Relaxed structures from a DFT study of CO adsorbed on fluorinated monoclinic ZrO2(-111), with 18.0 F per nm²

They can include metastable forms and reference structures, such as a clean host or a free molecule. Learned potentials proposed many of the starting structures, and made any amorphous part.

A slab (CF48O49Zr36), relaxed in r2SCAN+rVV10 with the first 48 atoms held:
134
Lattice="11.9703 0 0 -4.9808 11.1149 0 0 0 28" pbc="T T F"
F 9.416 1.998 5.005
F 3.769 5.708 5.004
F -1.879 9.416 5
F 6.556 1.361 5.582
F 0.907 5.067 5.582
F 7.224 8.771 5.582
F 2.499 2.95 5.812
F 8.819 6.657 5.812
F 3.168 10.36 5.813
F -0.054 2.424 5.918
F 6.268 6.127 5.92
F 0.618 9.832 5.919
F 1.662 0.015 6.116
F 7.983 3.722 6.116
F 2.332 7.427 6.116
F 10.669 0.321 6.457
F 5.018 4.027 6.457
F -0.633 7.733 6.457
Zr 9.733 2.516 6.792
Zr 4.082 6.221 6.792
Zr -1.568 9.925 6.79
O 4.276 0.652 6.855
O -1.375 4.358 6.854
O 4.945 8.062 6.856
Zr 6.382 0.217 7.083
Zr 0.731 3.923 7.081
Zr 7.05 7.628 7.082
Zr 3.832 2.529 7.253
Zr -1.818 6.235 7.253
Zr 4.502 9.94 7.253
F 8.421 0.907 7.529
F 2.77 4.612 7.528
F -2.88 8.319 7.529
Zr 0.495 0.382 7.725
Zr 6.815 4.087 7.724
Zr 1.165 7.793 7.724
F 1.828 2.098 7.913
F 8.149 5.802 7.914
F 2.499 9.507 7.915
O 5.924 2.207 7.965
O 0.273 5.912 7.965
O 6.593 9.617 7.966
O -0.662 2.122 8.224
O 5.658 5.827 8.225
O 0.008 9.533 8.225
O 8.57 3.279 8.473
O 2.92 6.984 8.473
O -2.73 10.69 8.473
O 3.851 2.964 9.198
O -1.799 6.671 9.197
O 4.521 10.374 9.204
O 6.659 0.242 9.518
O 1.004 3.946 9.511
O 7.324 7.653 9.514
O 0.223 0.288 9.841
O 6.544 3.992 9.84
O 0.894 7.7 9.839
Zr 5.556 2.02 10.127
Zr -0.093 5.724 10.124
Zr 6.226 9.431 10.131
O 4.252 0.462 10.31
Zr -0.285 2.362 10.336
O -1.4 4.166 10.305
Zr 6.036 6.067 10.336
O 4.922 7.872 10.317
Zr 0.387 9.773 10.338
Zr 8.607 3.541 10.542
Zr 2.955 7.244 10.543
Zr -2.693 10.951 10.544
O 9.721 1.736 10.566
O 4.069 5.441 10.56
O -1.578 9.147 10.566
Zr 2.769 3.884 10.748
Zr -2.88 7.587 10.748
Zr 8.422 0.176 10.758
O 1.778 1.909 11.033
O 8.097 5.613 11.032
O 2.452 9.316 11.036
O 7.321 1.956 11.375
O 1.667 5.663 11.365
O -3.978 9.368 11.369
O 4.476 2.939 11.678
O -1.173 6.636 11.68
O 5.146 10.345 11.7
O -0.253 2.628 12.404
O 6.06 6.312 12.405
O 0.422 10.034 12.405
O 2.666 0.086 12.658
O 8.989 3.792 12.653
O 3.33 7.479 12.657
O 2.399 3.697 12.901
O -3.249 7.393 12.897
O 3.071 11.098 12.914
F 0.179 0.111 12.952
F 6.5 3.801 12.97
F 0.846 7.509 12.969
Zr 1.511 1.821 13.143
Zr 7.83 5.522 13.145
Zr 2.181 9.224 13.145
F 5.541 1.286 13.348
F 6.231 8.671 13.344
F -0.097 4.983 13.358
Zr 4.489 3.368 13.626
Zr -1.158 7.065 13.625
Zr 5.177 10.772 13.645
Zr 7.592 1.973 13.78
Zr 1.945 5.683 13.799
Zr -3.696 9.381 13.794
O 9.699 1.538 14.003
O 4.048 5.247 14.024
O -1.586 8.949 13.996
Zr -1.416 3.384 14.095
Zr 4.908 7.087 14.098
Zr -0.74 10.796 14.104
F 3.294 1.88 14.431
F -2.351 5.574 14.431
F 3.983 9.262 14.408
F 0.338 2.166 14.756
F 6.665 5.888 14.759
F 1.018 9.587 14.76
F 8.39 3.452 14.965
F 2.742 7.169 14.975
F 6.596 10.312 15.027
F -2.872 10.855 14.978
F 5.819 2.958 15.068
F 0.186 6.645 15.065
F 7.363 0.838 15.277
F 1.773 4.524 15.291
F 8.139 8.206 15.282
F 4.574 0.201 15.888
F -1.096 3.882 15.888
F 5.239 7.621 15.882
O 4.543 10.96 16.622
C 4.36 10.738 17.713

A slab (CF48O49Zr36), relaxed in r2SCAN+rVV10 with the first 48 atoms held:
134
Lattice="11.9703 0 0 -4.9808 11.1149 0 0 0 28" pbc="T T F"
F 9.416 1.998 5.005
F 3.769 5.708 5.004
F -1.879 9.416 5
F 6.556 1.361 5.582
F 0.907 5.067 5.582
F 7.224 8.771 5.582
F 2.499 2.95 5.812
F 8.819 6.657 5.812
F 3.168 10.36 5.813
F -0.054 2.424 5.918
F 6.268 6.127 5.92
F 0.618 9.832 5.919
F 1.662 0.015 6.116
F 7.983 3.722 6.116
F 2.332 7.427 6.116
F 10.669 0.321 6.457
F 5.018 4.027 6.457
F -0.633 7.733 6.457
Zr 9.733 2.516 6.792
Zr 4.082 6.221 6.792
Zr -1.568 9.925 6.79
O 4.276 0.652 6.855
O -1.375 4.358 6.854
O 4.945 8.062 6.856
Zr 6.382 0.217 7.083
Zr 0.731 3.923 7.081
Zr 7.05 7.628 7.082
Zr 3.832 2.529 7.253
Zr -1.818 6.235 7.253
Zr 4.502 9.94 7.253
F 8.421 0.907 7.529
F 2.77 4.612 7.528
F -2.88 8.319 7.529
Zr 0.495 0.382 7.725
Zr 6.815 4.087 7.724
Zr 1.165 7.793 7.724
F 1.828 2.098 7.913
F 8.149 5.802 7.914
F 2.499 9.507 7.915
O 5.924 2.207 7.965
O 0.273 5.912 7.965
O 6.593 9.617 7.966
O -0.662 2.122 8.224
O 5.658 5.827 8.225
O 0.008 9.533 8.225
O 8.57 3.279 8.473
O 2.92 6.984 8.473
O -2.73 10.69 8.473
O 3.847 2.937 9.209
O -1.784 6.709 9.194
O 4.494 10.358 9.21
O 6.657 0.228 9.457
O 1.006 3.941 9.506
O 7.316 7.666 9.523
O 0.217 0.297 9.839
O 6.534 3.979 9.846
O 0.89 7.703 9.83
Zr 5.579 2.012 10.137
Zr -0.102 5.723 10.117
Zr 6.2 9.442 10.12
Zr -0.313 2.371 10.337
O -1.421 4.163 10.256
Zr 6.032 6.061 10.327
O 4.904 7.862 10.322
Zr 0.391 9.766 10.292
O 4.268 0.441 10.376
Zr 8.598 3.51 10.537
Zr 2.943 7.246 10.535
O 9.715 1.72 10.621
O 4.054 5.438 10.6
O -1.556 9.16 10.636
Zr -2.696 10.968 10.555
Zr 2.769 3.864 10.721
Zr -2.888 7.588 10.731
Zr 8.363 0.144 10.792
O 1.746 1.92 11.048
O 8.1 5.612 10.999
O 2.39 9.291 11.164
O 1.629 5.651 11.414
O -3.982 9.403 11.379
O 7.304 1.943 11.486
O 4.506 2.943 11.684
O -1.207 6.593 11.696
O 5.09 10.313 11.685
O -0.242 2.808 12.432
O 6.087 6.287 12.403
O 9.042 3.853 12.647
F 0.398 10.032 12.558
O 2.608 0.155 12.707
O 3.382 7.41 12.713
F 0.101 0.202 12.918
O 2.426 3.69 12.899
O -3.279 7.423 12.884
F 6.515 3.794 13.047
F 0.758 7.545 13.012
O 3.012 11.029 12.996
Zr 7.853 5.506 13.112
Zr 1.461 1.89 13.165
F 6.217 8.697 13.298
Zr 2.244 9.09 13.307
F 5.445 1.187 13.412
Zr 4.49 3.349 13.628
Zr 2.106 5.711 13.598
Zr -1.278 7.123 13.61
Zr 5.117 10.782 13.606
F -0.102 5.257 13.715
Zr -3.751 9.45 13.707
Zr 7.554 1.918 13.831
O -1.67 9.071 13.886
O 9.656 1.562 13.995
Zr -1.451 3.423 14.121
O 4.141 5.246 14.054
Zr 5.029 7.057 14.109
Zr -0.923 10.903 14.275
F 3.234 1.92 14.541
F -2.424 5.641 14.492
F 4.035 9.219 14.489
F 0.293 2.218 14.787
F 6.759 5.938 14.782
F 2.36 7.437 14.873
F 8.358 3.443 14.958
O 0.784 9.444 14.97
F 6.512 10.349 15.01
F -2.98 10.905 15.012
F 5.805 2.844 15.085
F 8.111 8.29 15.226
F 7.335 0.733 15.318
F 1.825 4.79 15.258
O -0.251 7.539 15.566
C 0.463 8.511 15.802
F -1.173 3.914 15.928
F 5.041 7.386 15.973
F 4.297 0.1 16.123
F 0.931 8.664 17

A slab (CF48O49Zr36), relaxed in r2SCAN+rVV10 with the first 48 atoms held:
134
Lattice="11.9703 0 0 -4.9808 11.1149 0 0 0 28" pbc="T T F"
F 9.416 1.998 5.005
F 3.769 5.708 5.004
F -1.879 9.416 5
F 6.556 1.361 5.582
F 0.907 5.067 5.582
F 7.224 8.771 5.582
F 2.499 2.95 5.812
F 8.819 6.657 5.812
F 3.168 10.36 5.813
F -0.054 2.424 5.918
F 6.268 6.127 5.92
F 0.618 9.832 5.919
F 1.662 0.015 6.116
F 7.983 3.722 6.116
F 2.332 7.427 6.116
F 10.669 0.321 6.457
F 5.018 4.027 6.457
F -0.633 7.733 6.457
Zr 9.733 2.516 6.792
Zr 4.082 6.221 6.792
Zr -1.568 9.925 6.79
O 4.276 0.652 6.855
O -1.375 4.358 6.854
O 4.945 8.062 6.856
Zr 6.382 0.217 7.083
Zr 0.731 3.923 7.081
Zr 7.05 7.628 7.082
Zr 3.832 2.529 7.253
Zr -1.818 6.235 7.253
Zr 4.502 9.94 7.253
F 8.421 0.907 7.529
F 2.77 4.612 7.528
F -2.88 8.319 7.529
Zr 0.495 0.382 7.725
Zr 6.815 4.087 7.724
Zr 1.165 7.793 7.724
F 1.828 2.098 7.913
F 8.149 5.802 7.914
F 2.499 9.507 7.915
O 5.924 2.207 7.965
O 0.273 5.912 7.965
O 6.593 9.617 7.966
O -0.662 2.122 8.224
O 5.658 5.827 8.225
O 0.008 9.533 8.225
O 8.57 3.279 8.473
O 2.92 6.984 8.473
O -2.73 10.69 8.473
O 3.84 2.937 9.204
O -1.798 6.686 9.196
O 4.505 10.351 9.206
O 6.654 0.224 9.535
O 0.994 3.941 9.5
O 7.319 7.656 9.539
O 0.228 0.301 9.837
O 6.541 3.993 9.838
O 0.886 7.707 9.822
Zr -0.112 5.716 10.122
Zr 5.549 2.035 10.164
Zr 6.208 9.457 10.166
Zr -0.301 2.367 10.34
O -1.418 4.173 10.289
Zr 6.032 6.068 10.319
Zr 0.41 9.764 10.302
O 4.276 0.449 10.383
O 4.912 7.871 10.351
Zr 8.602 3.538 10.537
O 4.042 5.446 10.523
Zr 2.935 7.269 10.525
O 9.708 1.738 10.57
O -1.534 9.16 10.594
Zr -2.686 10.963 10.553
Zr 2.788 3.873 10.742
Zr -2.87 7.59 10.749
Zr 8.438 0.135 10.8
O 1.758 1.923 11.042
O 8.11 5.606 11.03
O 2.394 9.289 11.141
O 1.623 5.647 11.349
O 7.304 1.966 11.395
O -3.934 9.398 11.357
O 4.491 2.981 11.697
O -1.15 6.654 11.7
O 5.154 10.352 11.689
O -0.263 2.747 12.413
O 6.048 6.228 12.376
F 0.446 10.166 12.5
O 3.247 7.279 12.608
O 2.615 0.135 12.689
O 8.958 3.76 12.664
O 2.38 3.726 12.945
O -3.261 7.383 12.865
O 3.028 11.086 12.886
F 0.142 0.144 13.01
Zr 1.435 1.841 13.138
Zr 7.811 5.495 13.152
F 0.812 7.522 13.169
F 6.351 8.665 13.246
F 6.493 3.737 13.269
Zr 2.459 9.132 13.419
F 5.432 1.344 13.463
F -0.133 5.176 13.613
Zr 2.052 5.727 13.592
Zr 7.731 1.91 13.679
Zr 4.43 3.404 13.742
Zr -1.264 7.119 13.652
O -1.565 9.069 13.735
Zr -3.674 9.436 13.743
Zr 5.096 10.514 13.783
O 9.736 1.463 14.011
Zr 4.933 7.176 13.957
O 4.029 5.309 14.081
Zr -1.448 3.344 14.17
Zr -0.833 10.916 14.218
F 3.171 1.884 14.476
F -2.418 5.601 14.46
F 0.356 2.262 14.798
F 6.734 6.078 14.753
F 2.749 7.521 14.868
F 8.446 3.402 14.986
O 0.828 9.431 14.965
F -2.842 10.829 15.039
F 3.524 10.076 15.068
F 6.682 10.194 15.061
F -3.506 8.208 15.225
F 7.108 1.118 15.274
F 5.276 3.157 15.434
F 1.643 5.156 15.362
O -0.228 7.549 15.577
F 5.238 8.047 15.625
C 0.516 8.512 15.799
F -1.113 3.928 15.935
F 4.409 0.138 16.053
F 1.039 8.619 16.979
